Relaxed structures: Nb3Hf on amorphous SiO2

The learned potential PET-MAD made the oxide and the electrode by melting and quenching. DFT then relaxed the atoms toward forces of 0.1 eV/Å.

A periodic stack of oxide and electrode (Hf16Nb48O68Si34), relaxed in r2SCAN:
166
Lattice="10.5 0 0 0 10.5 0 0 0 26.1948" pbc="T T T"
O 3.797 8.196 0.045
Si 5.441 1.682 0.124
O 5.095 0.096 0.235
Si 2.186 7.94 0.184
O 4.071 2.497 0.313
O 1.712 6.38 0.327
O 6.46 8.357 0.312
O 8.906 9.499 0.297
O 8.351 3.907 0.501
Si 5.019 9.039 0.687
Si 2.787 3.237 0.922
Si 7.874 8.54 1.081
O 6.563 2.064 1.238
O 8.678 7.126 1.34
O 1.752 8.879 1.446
Si 7.932 2.824 1.657
O 1.924 2.186 1.795
O 3.283 4.427 1.91
O 9.109 1.713 1.954
O 4.884 8.947 2.322
O 7.491 9.003 2.603
Si 8.955 6.669 2.845
Si 1.603 9.483 2.953
O 0.054 10.081 2.958
O 7.649 3.528 3.115
O 9.982 5.38 3.116
Si 9.801 0.996 3.238
O 2.464 0.314 3.442
Si 1.97 1.885 3.383
Si 6.057 9.216 3.408
Si 3.646 4.359 3.482
O 5.158 3.87 3.646
O 7.587 6.412 3.702
O 6.142 0.304 3.754
O 9.837 7.577 3.937
O 2.116 8.273 3.927
O 0.435 1.946 3.951
O 2.768 3.104 4.111
O 3.525 5.867 4.071
Si 6.567 3.624 4.33
O 8.709 0.921 4.441
Si 10.386 6.138 4.545
Si 2.636 7.008 4.829
O 5.834 8.438 4.81
Si 7.149 0.811 4.904
O 1.315 6.097 5.184
O 6.618 2.29 5.261
Si 7.705 6.096 5.303
O 6.806 4.778 5.458
O 9.284 5.628 5.67
O 7.186 10.17 6.059
O 3.275 7.544 6.2
O 7.485 7.309 6.351
Si 6.348 8.68 6.471
Nb 9.852 1.815 6.634
Hf 2.939 9.347 7.35
Nb 9.804 4.133 7.499
Nb 0.224 10.105 7.896
Nb 8.161 0.147 7.977
Nb 1.734 2.357 7.968
Nb 3.244 6.454 8.239
Nb 7.333 2.906 8.257
Hf 8.619 7.115 8.552
Nb 3.787 4.08 8.675
Hf 4.484 1.21 8.926
Nb 1.026 7.704 9.255
Hf 6.282 9.098 9.409
Nb 0.904 4.724 9.456
Nb 10.04 1.928 9.663
Nb 5.79 6.083 9.716
Nb 3.541 8.604 9.893
Nb 1.718 0.166 10.112
Nb 8.313 4.447 10.146
Nb 9.393 9.362 10.437
Nb 7.422 1.382 10.48
Nb 5.382 3.428 10.732
Nb 2.4 2.709 10.963
Hf 3.174 5.697 11.287
Nb 4.675 0.759 11.549
Nb 7.645 7.368 11.458
Hf 10.386 6.399 11.55
Nb 9.611 3.43 12.063
Hf 4.827 8.252 12.212
Nb 1.615 8.819 12.223
Nb 9.936 0.69 12.543
Nb 6.142 5.422 12.541
Nb 7.271 10.018 12.473
Nb 2.265 1.032 13.118
Nb 7.14 2.565 13.311
Nb 9.395 8.591 13.4
Nb 4.276 3.363 13.476
Hf 1.543 4.25 13.518
Hf 8.819 5.484 14.12
Nb 5.34 0.538 14.164
Nb 3.807 6.351 14.263
Nb 1.199 7.047 14.267
Nb 10.318 2.451 14.63
Hf 6.617 7.974 14.771
Hf 3.463 9.136 14.924
Nb 5.966 4.981 15.248
Nb 0.742 9.986 15.219
Hf 8.284 0.247 15.405
Hf 2.949 1.636 15.87
Nb 9.472 7.798 16.038
Nb 3.139 4.657 16.102
Nb 5.788 2.315 16.244
Nb 8.166 3.272 16.272
Hf 0.232 4.937 16.388
Nb 1.903 7.38 16.876
Nb 7.704 6.084 16.977
Nb 5.348 10.179 16.995
Hf 0.023 1.665 17.22
Nb 4.731 7.518 17.152
Nb 2.351 9.768 17.767
Nb 7.424 8.804 17.864
Hf 5.394 4.714 18.016
Nb 9.97 9.582 17.964
Nb 7.802 1.056 18.165
O 3.358 0.232 19.533
O 1.017 9.157 19.521
Si 4.566 9.336 20.008
O 4.713 4.986 20.217
O 7.793 1.001 20.286
O 3.092 2.804 20.269
O 5.278 7.656 20.28
Si 8.139 9.687 20.37
O 5.585 0.062 20.648
Si 2.83 1.243 20.695
O 5.703 2.731 20.865
Si 4.314 3.561 21.028
Si 0.668 9.795 20.97
O 1.312 0.815 21.055
O 9.582 9.941 21.076
Si 6.446 1.324 21.166
Si 5.059 6.357 21.185
O 3.704 9.154 21.487
O 7.311 9.036 21.657
O 3.711 1.16 22.082
O 6.288 5.761 22.148
O 3.768 6.461 22.189
O 1.028 8.982 22.356
O 3.84 3.924 22.529
O 7.11 1.462 22.653
Si 3.947 10.171 22.726
Si 6.752 9.055 23.165
Si 3.609 5.322 23.342
O 5.432 10.013 23.379
Si 6.294 6.088 23.777
O 6.18 7.678 23.75
Si 1.317 9.438 23.878
O 2.799 10.103 23.884
Si 7.446 2.046 24.116
O 8.305 3.42 24.054
O 2.169 5.446 24.062
O 8.064 9.348 24.051
O 4.887 5.473 24.363
O 0.053 10.306 24.457
O 7.554 5.688 24.736
O 6.025 2.159 24.889
O 1.437 8.271 24.988
Si 9.037 10.177 25.007
O 8.397 1.147 25.072
Si 8.633 4.539 25.191
O 10.172 5.109 25.156
Si 1.29 5.23 25.424
O 1.799 3.81 25.998

A periodic stack of oxide and electrode (Hf16Nb48O68Si34), relaxed in r2SCAN:
166
Lattice="10.5 0 0 0 10.5 0 0 0 26.9667" pbc="T T T"
O 0.807 5.97 0.14
O 2.31 3.827 0.595
O 4.982 8.897 0.773
Si 6.417 8.171 0.851
O 7.551 9.288 1.137
O 9.685 7.845 1.207
Si 3.896 9.998 1.225
Si 0.081 6.523 1.486
Si 8.939 9.095 1.939
O 2.66 9.164 1.868
O 1.332 1.653 2.004
O 6.315 7.041 2.043
O 9.778 10.474 1.954
Si 2.122 3.096 2.052
O 9.68 5.316 2.119
O 4.606 0.573 2.198
O 1.175 7.034 2.575
Si 10.438 1.218 2.748
O 9.564 2.609 2.766
O 3.514 2.824 2.821
O 3.751 6.911 2.773
Si 2.473 7.915 2.874
O 1.237 4.051 3.018
Si 10.119 4.11 3.132
Si 5.245 7.302 3.224
Si 4.287 1.54 3.445
O 8.529 8.727 3.451
O 5.338 8.911 3.662
O 5.588 2.108 4.208
O 0.174 0.705 4.289
O 2.375 8.593 4.345
O 3.402 0.653 4.508
O 9.669 4.487 4.627
O 7.065 4.295 4.74
O 5.541 6.86 4.794
Si 8.507 8.332 5.002
O 8.479 6.728 5.08
Si 5.612 8.465 5.234
Si 6.459 2.892 5.334
Si 8.352 5.125 5.324
Si 2.942 9.797 5.255
O 7.106 8.881 5.717
O 9.759 9.092 5.682
O 7.689 1.909 5.792
Si 0.08 10.499 5.751
O 4.316 9.153 6.015
O 1.661 10.193 6.222
O 5.573 3.192 6.687
O 9.862 0.942 6.872
O 8.348 4.911 6.922
Si 8.118 1.42 7.354
Hf 5.141 1.536 8.065
Nb 4 4.32 8.312
Nb 4.264 8.622 8.292
Hf 6.956 4.201 8.438
Hf 9.714 5.726 8.355
Nb 2.181 9.762 8.633
Nb 2.19 6.631 8.687
Hf 6.979 9.25 8.906
Hf 10.328 1.119 9.081
Nb 1.284 3.948 9.151
Nb 0.059 8.406 9.635
Nb 7.481 1.485 9.693
Nb 5.191 6.316 9.666
Nb 2.813 2.069 9.798
Nb 4.387 0.011 10.452
Nb 8.913 3.897 10.5
Nb 5.363 3.055 10.644
Nb 8.395 7.019 10.596
Nb 0.57 5.909 10.969
Nb 2.798 7.839 11.022
Nb 3.322 4.966 11.16
Nb 8.812 9.73 11.224
Nb 5.81 8.314 11.316
Hf 1.421 0.014 11.457
Nb 6.607 5.292 11.868
Nb 9.291 1.693 12.125
Hf 1.211 3.202 12.072
Nb 6.545 0.216 12.293
Nb 0.16 8.114 12.662
Hf 3.866 1.546 12.894
Nb 6.905 2.778 13.04
Nb 9.456 5.078 12.976
Nb 3.355 9.191 13.22
Nb 4.88 6.81 13.303
Nb 1.953 6.202 13.555
Hf 7.9 7.669 13.587
Nb 1.105 0.973 14.032
Hf 4.157 4.155 14.143
Nb 8.696 0.087 14.403
Nb 6.972 5.014 14.675
Nb 5.984 9.568 14.7
Hf 9.041 2.878 15.001
Nb 1.261 3.631 14.991
Hf 1.003 8.738 15.365
Nb 6.008 2.008 15.508
Nb 3.492 0.163 15.646
Hf 9.759 5.939 15.68
Hf 3.786 7.634 15.845
Nb 0.378 0.96 16.436
Nb 2.247 5.28 16.564
Nb 6.571 6.903 16.645
Nb 8.781 8.78 16.555
Nb 3.164 2.511 16.762
Nb 5.015 4.544 17.036
Hf 8.094 1.117 17.309
Nb 5.67 9.381 17.319
Nb 10.135 3.576 17.633
Nb 7.595 4.181 17.653
Nb 0.946 7.168 17.701
Nb 2.586 9.7 17.873
Nb 5.189 1.462 18.038
Nb 8.559 6.717 18.315
Nb 10.462 9.406 18.423
Hf 3.923 6.922 18.676
O 0.01 3.318 19.786
O 2.238 1.924 20.299
Si 7.494 5.004 20.341
O 4.767 1.143 20.538
O 4.03 6.451 20.595
O 8.294 6.683 20.598
Si 0.717 2.133 20.725
O 10.273 8.492 20.727
O 10.49 0.683 20.819
Si 3.627 2.298 21.025
O 3.981 3.823 20.95
Si 10.144 4.233 21.182
O 0.188 5.763 21.269
O 8.566 4.219 21.398
O 6.206 5.16 21.379
Si 9.684 7.056 21.363
Si 4.596 5.247 21.476
Si 10.376 9.829 21.706
Si 4.598 0.401 22.041
O 0.519 3.128 22.037
O 3.798 9.488 22.106
O 3.59 1.621 22.528
O 8.933 9.828 22.467
O 1.175 9.62 22.639
O 5.937 0.38 22.938
O 4.036 5.346 23.014
O 9.562 7.416 22.971
Si 2.615 9.094 23.183
O 2.553 7.512 23.527
Si 8.704 8.657 23.604
O 7.247 7.994 23.84
O 10.042 1.569 24.031
Si 3.494 6.328 24.167
O 2.972 9.895 24.534
Si 6.019 0.51 24.57
O 4.81 7.103 24.734
O 9.165 9.53 24.926
O 7.491 1.065 24.982
Si 6.12 7.981 25.014
Si 9.077 0.678 25.061
O 4.729 1.36 25.081
O 2.009 1.717 25.212
O 5.781 9.549 25.21
Si 0.463 2.165 25.294
O 2.688 5.471 25.331
Si 3.253 0.717 25.416
O 0.571 3.766 25.596
O 9.949 1.311 26.333
Si 1.629 4.762 26.375
O 6.733 7.441 26.415
O 3.274 0.3 26.96

A periodic stack of oxide and electrode (Hf16Nb48O68Si34), relaxed in r2SCAN:
166
Lattice="10.5 0 0 0 10.5 0 0 0 26.6747" pbc="T T T"
O 3.687 2.214 0.321
Si 2.509 5.252 0.413
Si 1.496 9.46 0.636
O 0.265 1.907 0.65
O 0.944 5.492 0.833
Si 0.004 6.829 0.757
O 5.976 8.661 1.112
O 0.949 8.059 1.184
O 3.412 4.524 1.576
Si 3.577 2.901 1.807
O 9.235 6.853 1.752
O 1.539 10.497 1.864
Si 0.942 1.491 2.077
O 2.155 2.471 2.455
Si 6.21 9.216 2.615
O 6.515 0.323 2.682
O 4.827 2.36 2.669
O 10.31 1.614 3.223
Si 8.728 7.312 3.223
O 7.523 8.405 3.178
O 4.777 9.001 3.411
Si 5.81 1.469 3.631
O 8.177 5.957 3.925
O 10.054 7.805 4.069
O 2.673 0.293 4.378
O 6.778 2.497 4.403
O 9.912 3.975 4.427
Si 10.161 2.376 4.647
Si 4.034 9.882 4.589
O 5.134 0.572 4.83
O 3.429 2.757 4.976
Si 8.928 5.099 5.064
O 1.616 6.215 5.141
O 4.119 5.347 5.284
Si 0.339 7.226 5.386
Si 2.495 1.514 5.466
O 0.987 2.093 5.502
O 8.931 1.833 5.556
O 3.633 8.917 5.805
Si 7.452 2.607 5.927
Si 4.051 3.852 5.966
O 7.826 4.323 5.982
O 9.717 6.18 6.012
Si 2.815 5.828 6.156
O 0.986 8.421 6.265
O 5.359 3.347 6.683
O 2.904 1.071 6.947
O 2.792 4.361 6.992
Si 2.49 8.629 7.026
O 3.001 7.004 7.244
Nb 8.732 1.574 8.062
Hf 5.989 2.214 8.274
Hf 7.929 4.744 8.272
Nb 5.7 9.711 8.514
Nb 0.018 3.171 8.592
Hf 3.086 0.364 8.837
Nb 3.798 7.581 9.313
Hf 2.799 3.453 9.567
Nb 0.078 5.623 9.609
Nb 6.463 7.538 9.667
Nb 9.284 8.022 9.687
Nb 7.64 0.008 10.091
Nb 0.218 1.021 10.063
Nb 1.34 8.671 10.149
Nb 5.563 4.66 10.21
Nb 8.157 2.955 10.555
Nb 4.983 1.859 10.865
Nb 2.71 6.019 10.997
Nb 8.087 5.688 11.162
Nb 4.903 9.647 11.378
Nb 0.631 3.748 11.568
Nb 2.183 1.16 11.742
Nb 7.751 8.58 12.018
Nb 5.237 6.965 12.168
Hf 0.14 6.677 12.318
Nb 10.359 9.467 12.447
Nb 7.118 1.069 12.538
Nb 3.609 3.84 12.495
Nb 2.503 8.768 12.493
Nb 9.76 1.524 12.942
Nb 6.19 4.074 12.931
Nb 8.927 3.913 13.385
Hf 4.152 1.234 13.781
Nb 8.235 6.854 13.903
Hf 2.495 5.935 14.045
Nb 1.476 2.99 14.217
Hf 6.24 9.395 14.351
Nb 8.948 9.978 14.777
Nb 1.278 0.249 14.858
Hf 5.415 6.37 14.914
Nb 3.54 8.755 14.859
Nb 6.968 1.855 14.976
Nb 0.67 8.11 15.326
Nb 10.268 5.491 15.365
Nb 7.491 4.642 15.696
Hf 4.349 3.673 15.783
Nb 9.547 2.337 15.969
Nb 4.647 0.649 16.51
Nb 8.215 7.582 16.528
Nb 2.017 1.801 16.872
Nb 3.06 6.413 16.87
Nb 5.331 8.289 16.935
Nb 1.273 4.233 17.071
Nb 7.376 10.37 17.051
Nb 2.64 9.262 17.497
Hf 10.221 10.112 17.566
Nb 5.925 5.67 17.78
Hf 6.819 2.706 17.895
Nb 8.896 5.016 17.905
Hf 0.393 7.013 18.099
Si 10.286 2.613 18.422
Hf 3.622 3.924 18.738
Nb 5.043 10.131 18.916
Hf 7.165 8.132 19.117
Hf 4.134 7.367 19.357
O 0.285 9.308 19.442
O 6.674 2.255 19.837
O 10.144 2.436 20.111
O 4.144 2.957 20.422
O 0.326 7.05 20.522
Si 5.472 2.196 20.878
Si 0.143 8.685 20.902
O 5.097 0.526 20.995
O 1.183 4.513 21.052
Si 0.148 3.245 21.373
O 9.151 8.957 21.523
Si 1.096 6.032 21.571
O 2.558 6.742 21.848
O 1.282 8.979 22.051
O 9.426 3.948 22.232
O 3.984 8.916 22.208
O 6.626 9.19 22.267
Si 5.199 9.989 22.269
O 0.928 2.256 22.411
O 5.956 2.603 22.376
Si 2.598 8.2 22.643
Si 8.167 9.106 22.824
O 0.216 6.118 22.933
Si 9.863 4.847 23.521
O 5.023 0.464 23.555
O 8.433 10.427 23.703
Si 5.628 1.974 23.816
O 8.423 7.836 23.771
Si 0.882 2.446 24.014
O 2.573 7.987 24.243
O 0.427 3.967 24.361
O 8.637 5.371 24.426
O 4.65 2.949 24.627
O 10.264 1.53 24.693
O 6.934 1.787 24.742
O 2.27 2.004 24.7
Si 7.686 0.408 25.077
Si 8.567 6.872 25.059
O 4.923 7.962 25.408
O 6.708 9.719 25.504
Si 3.343 2.859 25.551
Si 3.349 7.958 25.683
O 2.686 4.305 25.791
O 9.93 7.051 25.923
O 7.309 7.159 26.028
Si 10.187 0.928 26.175
Si 6.246 8.371 26.229
O 0.474 10.025 26.197
O 8.62 0.639 26.37
O 3.061 6.673 26.596
O 2.919 9.245 26.571

A periodic stack of oxide and electrode (Hf16Nb48O68Si34), relaxed in r2SCAN:
166
Lattice="10.5 0 0 0 10.5 0 0 0 26.6749" pbc="T T T"
Si 1.592 2.479 0.129
Si 7.462 4.165 0.407
O 3.692 8.957 0.391
O 6.173 5.123 0.499
O 0.154 2.905 0.777
Si 4.686 5.533 0.972
O 8.756 4.821 1.105
O 7.182 2.76 1.177
O 8.576 9.507 1.155
O 2.663 2.337 1.31
O 0.761 5.391 1.419
Si 10.165 4.216 1.589
O 4.623 6.935 1.799
Si 3.544 8.149 1.806
O 2.035 7.599 1.912
O 4.127 4.393 1.954
O 9.918 7.545 2.266
O 5.016 1.926 2.397
Si 3.71 2.902 2.395
Si 0.801 6.703 2.365
Si 9.244 8.984 2.52
Si 6.552 2.383 2.605
O 3.736 9.088 3.095
O 10.405 9.957 3.105
O 10.044 3.924 3.184
O 7.458 1.24 3.359
O 6.524 3.683 3.603
O 8.055 8.973 3.64
O 3.1 3.004 3.875
O 0.896 6.128 3.886
O 7.305 6.461 3.877
O 1.151 1.409 4.289
Si 0.111 4.809 4.431
Si 0.296 0.09 4.54
Si 7.118 7.978 4.472
O 5.635 8.465 4.728
Si 4.172 9.178 4.65
O 4.336 0.267 4.941
Si 7.941 1.169 4.918
Si 2.027 2.583 5.014
Si 6.612 3.51 5.221
O 9.354 0.481 5.262
O 1.07 3.881 5.3
O 9.359 5.301 5.333
Si 7.897 5.92 5.317
O 7.989 2.681 5.475
O 0.89 9.603 5.648
O 5.367 2.62 5.714
O 3.178 8.543 5.742
O 6.804 0.393 5.794
O 7.835 7.471 5.931
Si 5.264 1.029 6.003
O 6.793 4.928 5.961
O 2.6 2.161 6.431
Si 1.859 8.741 6.792
O 5.049 0.653 7.53
Nb 9.649 10.299 7.582
Nb 8.508 7.84 8.077
Nb 1.848 2.732 8.264
Nb 7.044 10.387 8.328
Nb 2.34 5.5 8.754
Nb 0.567 7.966 8.848
Nb 10.351 4.905 8.873
Hf 4.08 1.379 9.2
Nb 7.884 4.692 9.234
Nb 9.543 2.018 9.313
Nb 1.188 0.306 9.485
Nb 6.646 7.469 9.616
Nb 3.023 8.796 9.717
Nb 4.235 4.26 10.125
Hf 6.86 2.22 10.188
Hf 8.799 9.718 10.43
Nb 4.413 6.818 10.788
Nb 5.458 10.009 10.864
Nb 9.158 6.717 11.035
Nb 1.871 3.132 11.127
Nb 1.464 5.976 11.226
Hf 9.287 3.787 11.573
Nb 0.842 8.806 11.644
Nb 2.869 0.374 11.825
Hf 6.553 5.005 11.924
Hf 4.955 2.351 12.347
Hf 6.794 8.054 12.34
Hf 0.057 1.256 12.57
Nb 3.357 8.068 12.712
Hf 7.48 0.742 12.805
Nb 3.466 4.955 12.962
Nb 9.399 8.983 13.349
Nb 0.507 4.175 13.705
Nb 8.341 6.143 13.972
Nb 4.764 9.972 13.989
Nb 2.897 2.176 14.145
Nb 0.62 7.002 14.217
Nb 1.696 9.962 14.17
Hf 8.187 3.264 14.461
Nb 5.346 6.825 14.541
Hf 5.356 4.039 15.005
Nb 7.148 8.996 15.047
Nb 9.095 0.655 15.249
Nb 5.987 1.206 15.545
Nb 2.334 4.939 15.534
Nb 2.947 7.92 15.639
Nb 0.988 2.203 15.897
Nb 9.767 4.857 16.259
Nb 3.297 0.214 16.481
Nb 9.046 7.912 16.485
Nb 0.559 9.729 16.514
Nb 7.011 6.164 16.57
Hf 5.41 8.795 17.112
Hf 3.75 2.803 17.17
Nb 0.929 6.908 17.358
Hf 7.117 3.267 17.477
Hf 4.055 5.922 17.495
Nb 7.927 0.055 17.606
Nb 9.772 1.93 17.764
Nb 2.61 8.848 18.301
Hf 1.251 4.182 18.358
Nb 8.958 5.825 18.457
Nb 1.524 1.007 18.859
O 7.004 4.796 19.022
Nb 10.229 9.467 18.955
Si 3.751 3.709 19.554
O 2.225 3.953 20.473
Si 6.487 4.491 20.543
O 4.931 4.081 20.685
O 1.398 1.437 20.896
O 7.505 3.295 20.996
O 10.212 3.506 21.226
Si 1.277 2.957 21.387
O 0.063 9.358 21.363
O 6.648 5.798 21.507
O 9.066 1.163 21.553
Si 8.839 2.769 21.71
O 8.752 7.276 21.698
Si 10.011 0.147 22.35
Si 9.8 8.265 22.396
Si 7.527 6.607 22.567
O 1.63 3.126 22.961
O 9.098 9.527 23.176
O 8.611 3.004 23.287
O 6.779 7.825 23.344
O 0.453 0.765 23.516
O 0.193 7.439 23.455
O 8.15 5.619 23.673
O 2.417 5.33 23.982
Si 1.425 4.075 24.23
Si 8.774 4.256 24.277
O 10.365 4.467 24.498
O 5.012 9.601 24.59
O 3.351 7.638 24.703
Si 6.383 8.664 24.669
Si 0.418 7.839 25.029
O 1.21 9.25 25.03
Si 0.614 0.242 25.058
Si 2.719 6.268 25.248
O 7.465 9.587 25.383
O 7.901 3.865 25.568
Si 4.308 8.539 25.627
O 1.981 3.53 25.65
O 9.694 0.245 25.821
O 1.255 6.716 25.808
O 5.717 7.679 25.813
O 9.528 8.065 25.824
O 1.583 1.094 25.99
Si 8.806 9.469 26.23
O 3.675 5.66 26.386

A periodic stack of oxide and electrode (Hf16Nb48O68Si34), relaxed in r2SCAN:
166
Lattice="10.5 0 0 0 10.5 0 0 0 26.9832" pbc="T T T"
Si 0.842 6.382 0.024
O 1.513 2.107 0.112
Si 0.574 3.435 0.355
O 4.763 8.332 0.468
O 7.258 10.145 0.578
O 1.078 4.922 0.703
O 0.992 10.049 0.686
O 0.442 7.479 1.146
Si 5.622 5.416 1.219
O 6.899 6.493 1.39
O 4.184 6.086 1.548
O 10.054 3.089 1.563
Si 1.138 8.818 1.746
Si 4.105 7.707 1.794
O 2.662 8.369 2.022
Si 7.513 10.401 2.15
O 9.065 0.389 2.317
O 6.202 4.519 2.478
O 6.316 0.884 2.678
Si 7.373 5.662 2.741
O 8.875 5.119 2.769
Si 9.562 3.668 2.989
O 7.408 9.045 3.045
O 4.979 8.015 3.106
O 0.461 9.323 3.133
Si 10.258 0.257 3.448
O 0.933 1.396 3.54
O 8.441 2.666 3.583
Si 6.402 8.085 3.854
O 7.112 6.619 4.017
O 0.228 3.806 4.093
Si 5.721 1.156 4.186
O 5.093 2.621 4.431
O 2.661 3.273 4.611
Si 1.197 2.6 4.666
O 4.695 10.498 4.67
O 9.466 0.486 4.859
Si 8.442 1.769 4.943
O 7.022 1.104 5.146
O 6.137 8.515 5.395
Si 4.007 3.163 5.514
Si 4.842 9.525 6.042
O 8.885 2.787 6.105
O 0.932 2.096 6.175
O 4.435 4.551 6.278
O 3.75 2.097 6.726
O 5.759 0.019 7.062
Hf 8.719 4.553 7.168
Nb 6.354 7.156 7.205
Nb 3.141 5.753 7.69
Nb 9.886 1.856 7.813
Hf 5.823 4.536 8.008
Nb 1.991 2.49 8.059
Nb 3.7 8.426 8.216
Hf 0.649 7.552 8.289
Hf 4.794 1.313 8.377
Si 7.294 2.456 8.512
Nb 6.681 9.337 8.494
Nb 0.611 4.755 8.811
Nb 1.927 10.462 8.895
Nb 8.19 6.68 9.062
Nb 9.61 9.483 9.486
Nb 3.596 4.086 9.764
Nb 5.299 6.855 9.833
Nb 8.778 3.873 10.051
Nb 7.713 0.708 10.292
Nb 2.53 6.495 10.333
Nb 0.275 1.563 10.365
Nb 4.746 9.697 10.574
Nb 6.029 2.784 10.99
Hf 10.066 6.825 11.2
Hf 1.721 9.116 11.24
Hf 3.249 1.559 11.266
Nb 1.037 4.021 11.426
Hf 7.272 8.409 11.437
Nb 7.077 5.527 11.534
Nb 9.433 9.862 12.184
Nb 3.913 4.416 12.314
Hf 8.84 2.419 12.655
Nb 6.233 0.726 12.805
Hf 4.812 7.249 12.779
Nb 0.912 0.964 12.98
Nb 1.853 6.347 13.084
Nb 3.567 10.051 13.407
Nb 9.623 5 13.663
Nb 6.445 4.473 13.816
Nb 0.51 8.368 13.94
Nb 1.562 3.416 14.031
Nb 8.183 7.328 14.112
Nb 4.122 2.317 14.265
Nb 6.215 9.44 14.744
Nb 3.631 5.232 14.882
Hf 9.119 10.412 14.931
Nb 7.165 2.292 15.146
Nb 3.195 8.235 15.363
Nb 5.801 6.846 15.623
Hf 1.685 0.488 15.694
Nb 0.821 5.75 15.735
Hf 9.948 2.718 15.866
Nb 8.247 5.433 16.19
Nb 4.59 0.683 16.278
Nb 5.443 4.076 16.586
Nb 0.494 8.432 16.639
Hf 2.55 3.18 16.74
Hf 8.036 8.415 16.992
Nb 7.378 0.726 17.214
Nb 3.426 6.41 17.323
Nb 10.023 0.261 17.648
Nb 5.125 8.807 17.628
Nb 7.84 3.472 17.784
Nb 2.74 9.469 17.933
Hf 6.225 6.208 18.333
O 8.857 4.469 19.619
O 0.904 3.147 19.907
O 0.777 5.898 19.866
Si 10.491 4.483 20.117
O 2.048 0.72 20.868
O 2.054 8.387 20.917
Si 1.483 6.808 21.078
Si 1.159 2.097 21.163
Si 8.371 4.844 21.21
O 10.156 1.377 21.333
O 9.125 8.94 21.296
O 8.234 6.454 21.358
O 2.625 5.747 21.588
O 7.025 4.124 21.699
O 9.884 4.416 21.695
Si 1.934 9.821 21.761
Si 9.613 10.405 21.904
O 0.268 7.004 22.116
Si 9.235 7.52 22.113
O 1.941 3.127 22.246
O 4.44 3.942 22.485
Si 2.888 4.469 22.59
O 0.512 9.891 22.574
O 8.255 0.263 22.677
Si 5.987 3.634 22.886
O 2.985 10.007 22.975
O 6.313 2.054 23.15
Si 7.63 1.294 23.727
O 8.828 7.5 23.677
O 2.655 5.227 24.045
O 8.806 2.379 24.055
O 6.35 4.436 24.224
O 2.078 7.984 24.229
Si 2.516 9.559 24.473
Si 2.831 6.652 24.835
O 4.399 7.051 25.028
O 7.382 0.496 25.107
O 1.45 0.08 25.176
Si 8.889 7.178 25.269
O 6.308 8.737 25.439
O 3.811 9.596 25.425
Si 9.142 2.59 25.625
O 7.778 6.048 25.637
Si 6.95 4.659 25.704
O 10.276 6.526 25.797
O 10.337 3.634 25.894
Si 4.813 8.401 25.85
O 8.75 8.655 25.96
Si 7.477 9.668 26.047
O 9.755 1.175 26.249
O 7.809 3.353 26.204
O 2.296 6.62 26.356
Si 0.82 0.706 26.553
O 5.696 4.769 26.735
